Relaxed surfaces of Ge5Te5P12 (Pm)

Miller indices refer to the conventional cell with roughly a = 4.6 Å, b = 19.9 Å, c = 11.6 Å, beta = 90.1°. A slab's termination, or an adsorbate's site, needn't be the most stable one. Unless it was free, the lattice is the bulk crystal's, which may come from another functional.

A (001) slab (10 Ge, 24 P and 10 Te atoms), relaxed in r2SCAN+rVV10 with the first 22 atoms held:
44
Lattice="4.5602 0 0 0 19.9794 0 0 0 22.478" pbc="T T F"
P 3.952 0 9.296
P 0.875 1.652 9.255
P 3.998 3.342 9.288
P 0.952 4.97 9.252
P 4.086 6.669 9.276
P 1.024 8.312 9.258
P 4.126 9.99 9.272
P 1.024 11.667 9.258
P 4.086 13.31 9.276
P 0.952 15.01 9.252
P 3.998 16.637 9.288
P 0.875 18.327 9.255
Ge 4.141 0 12.602
Te 2.257 2 12.57
Ge 4.125 3.998 12.627
Te 2.222 5.996 12.555
Ge 4.094 7.996 12.649
Te 2.199 9.99 12.554
Ge 4.094 11.984 12.649
Te 2.222 13.983 12.555
Ge 4.125 15.981 12.627
Te 2.257 17.979 12.57
P 1.693 1.669 7.146
P 1.759 5.003 7.149
P 1.759 14.977 7.149
P 1.693 18.311 7.146
P 3.143 0 7.177
P 3.181 3.31 7.177
P 3.256 6.641 7.175
P 1.822 8.329 7.157
P 3.293 9.99 7.175
P 1.822 11.651 7.157
P 3.256 13.338 7.175
P 3.181 16.67 7.177
Ge 1.856 5.998 15.236
Ge 1.839 9.99 15.232
Ge 1.856 13.981 15.236
Te 0.001 0 15.345
Ge 1.881 1.999 15.253
Ge 1.881 17.98 15.253
Te 4.545 3.996 15.357
Te 4.513 7.991 15.363
Te 4.513 11.989 15.363
Te 4.545 15.984 15.357
